Relaxed surfaces of InGaTeO6 (P312)

Miller indices refer to the conventional cell with roughly a = 5.0 Å, c = 4.6 Å. A slab's termination, or an adsorbate's site, needn't be the most stable one. Unless it was free, the lattice is the bulk crystal's, which may come from another functional.

A (0001) slab (6 Ga, 6 In, 36 O and 6 Te atoms), relaxed in r2SCAN+rVV10:
54
Lattice="5.0689 0 0 0 8.7797 0 0 0 28.077" pbc="T T F"
O 2.024 0.048 8.248
O 4.052 7.03 8.239
O 4.098 1.694 8.263
O 1.502 6.068 8.334
O 1.602 2.753 8.368
O 4.331 4.37 8.402
In 0.025 8.729 8.418
Te 2.545 1.557 9.397
Ga 0.03 2.989 9.38
Te 5.049 5.759 9.355
Ga 2.508 7.229 9.405
O 3.403 0.045 10.322
O 0.748 7.372 10.339
O 0.871 1.384 10.388
O 3.441 2.786 10.546
O 3.474 5.967 10.517
O 0.754 4.438 10.554
In 2.561 4.41 11.707
In 5.047 8.766 11.816
O 1.828 0.029 12.966
O 4.144 1.549 12.985
O 1.662 2.806 12.962
O 4.335 4.423 12.991
O 1.597 5.962 12.974
O 4.176 7.197 12.996
Te 2.534 1.466 14.038
Ga 0.011 2.93 14.017
Te 0.001 5.856 14.039
Ga 2.524 7.319 14.06
O 3.268 0.033 15.086
O 0.938 1.572 15.103
O 3.427 2.807 15.081
O 0.706 4.418 15.111
O 3.46 5.939 15.093
O 0.873 7.196 15.115
In 2.556 4.376 16.261
In 5.042 0.02 16.371
O 1.78 0.048 17.523
O 4.163 7.176 17.531
O 4.129 1.577 17.56
O 1.787 2.982 17.738
O 1.664 5.774 17.689
O 4.2 4.435 17.755
Te 2.554 1.369 18.722
Ga 0.026 2.84 18.672
Te 5.059 5.946 18.68
Ga 2.505 7.379 18.697
O 1.032 1.678 19.743
In 2.509 4.339 19.659
O 0.932 7.143 19.709
O 3.273 8.759 19.675
O 3.551 2.64 19.838
O 0.51 4.438 19.829
O 3.506 6.084 19.814

A (2-1-12) slab (7 Ga, 7 In, 42 O and 7 Te atoms), relaxed in r2SCAN+rVV10:
63
Lattice="6.8309 0 0 0 8.7797 0 0 0 27.0768" pbc="T T F"
O 6.245 0.004 7.222
O 1.664 1.566 8.026
O 1.51 7.186 8.087
In 2.968 0.077 8.481
Ga 6.75 1.454 8.464
Te 6.548 7.459 8.491
O 4.584 7.238 8.632
O 4.628 1.576 8.677
O 4.208 4.358 8.824
O 6.516 2.962 9.626
O 6.504 5.864 9.567
O 6.677 8.77 9.837
Te 4.557 2.954 10.001
Ga 4.525 5.814 9.986
In 1.165 4.376 10.237
O 2.646 2.823 10.418
O 2.597 5.962 10.441
O 2.55 8.737 10.589
O 4.662 1.607 11.422
O 4.775 4.348 11.356
O 4.611 7.186 11.465
Ga 2.743 1.47 11.81
Te 2.724 7.292 11.826
In 6.081 0.001 11.887
O 0.814 7.211 12.128
O 0.776 1.57 12.156
O 0.648 4.349 12.292
O 2.922 8.74 13.093
O 2.742 2.819 13.236
O 2.784 5.953 13.203
Te 0.843 2.893 13.538
In 4.258 4.364 13.538
Ga 0.843 5.855 13.538
O 5.775 2.819 13.841
O 5.732 5.953 13.874
O 5.594 8.74 13.984
O 1.037 4.349 14.785
O 0.909 1.57 14.92
O 0.871 7.211 14.948
In 2.435 0.001 15.189
Ga 5.774 1.47 15.267
Te 5.792 7.292 15.251
O 3.905 7.186 15.612
O 3.854 1.607 15.654
O 3.741 4.348 15.721
O 5.966 8.737 16.488
O 5.919 5.962 16.636
O 5.87 2.823 16.659
In 0.521 4.376 16.84
Te 3.959 2.954 17.076
Ga 3.991 5.814 17.091
O 1.84 8.77 17.24
O 2.001 2.962 17.451
O 2.013 5.864 17.51
O 4.308 4.358 18.253
O 3.888 1.576 18.4
O 3.932 7.238 18.445
In 5.548 0.077 18.595
Ga 1.766 1.454 18.612
Te 1.968 7.459 18.586
O 0.175 7.186 18.989
O 0.021 1.566 19.051
O 2.271 0.004 19.855

A (0001) slab (10 Ga, 10 In, 60 O and 10 Te atoms), relaxed in r2SCAN+rVV10 with the first 32 atoms held:
90
Lattice="5.0689 0 0 0 8.7797 0 0 0 37.2351" pbc="T T F"
O 3.263 0.029 15.094
O 0.928 1.55 15.094
O 3.412 2.811 15.094
O 0.728 4.419 15.094
O 3.463 5.939 15.094
O 0.878 7.201 15.094
In 0 0 16.328
In 2.534 4.39 16.328
O 1.806 0.029 17.562
O 4.141 1.55 17.562
O 1.656 2.811 17.562
O 4.34 4.419 17.562
O 1.606 5.939 17.562
O 4.191 7.201 17.562
Te 2.534 1.463 18.618
Ga 0 2.927 18.618
Te 0 5.853 18.618
Ga 2.534 7.316 18.618
O 3.263 0.029 19.673
O 0.928 1.55 19.673
O 3.412 2.811 19.673
O 0.728 4.419 19.673
O 3.463 5.939 19.673
O 0.878 7.201 19.673
In 0 0 20.907
In 2.534 4.39 20.907
O 1.806 0.029 22.141
O 4.141 1.55 22.141
O 1.656 2.811 22.141
O 4.34 4.419 22.141
O 1.606 5.939 22.141
O 4.191 7.201 22.141
O 2.025 0.045 8.248
O 4.05 7.026 8.239
O 4.1 1.69 8.266
O 1.5 6.066 8.336
O 1.602 2.752 8.371
O 4.331 4.364 8.403
In 0.025 8.723 8.42
Te 2.545 1.553 9.397
Ga 0.03 2.985 9.386
Te 5.047 5.755 9.355
Ga 2.507 7.226 9.408
O 3.402 0.042 10.323
O 0.745 7.372 10.337
O 0.872 1.383 10.39
O 3.44 2.782 10.548
O 3.472 5.962 10.517
O 0.752 4.436 10.555
In 2.557 4.405 11.709
In 5.052 8.767 11.818
O 1.837 0.028 12.963
O 4.145 1.549 12.993
O 1.655 2.799 12.965
O 4.332 4.417 12.992
O 1.593 5.963 12.964
O 4.179 7.194 12.992
Te 2.534 1.468 14.039
Ga 0.004 2.93 14.031
Te 0.001 5.849 14.036
Ga 2.531 7.313 14.047
Te 2.534 1.459 23.199
Ga 0.004 2.923 23.188
Te 0.001 5.858 23.196
Ga 2.53 7.32 23.204
O 3.271 0.027 24.243
O 3.424 2.805 24.243
O 3.459 5.938 24.242
O 0.941 1.574 24.271
O 0.697 4.418 24.272
O 0.88 7.189 24.27
In 2.552 4.377 25.417
In 5.046 0.015 25.526
O 1.782 0.046 26.68
O 4.132 1.572 26.718
O 4.163 7.172 26.687
O 1.663 5.772 26.845
O 1.79 2.982 26.898
O 4.201 4.431 26.912
Ga 0.027 2.836 27.828
Te 5.058 5.943 27.838
Ga 2.505 7.375 27.849
Te 2.557 1.365 27.88
In 2.509 4.333 28.815
O 3.272 8.754 28.832
O 1.034 1.676 28.899
O 0.932 7.141 28.864
O 3.554 2.636 28.996
O 0.51 4.435 28.987
O 3.503 6.08 28.969
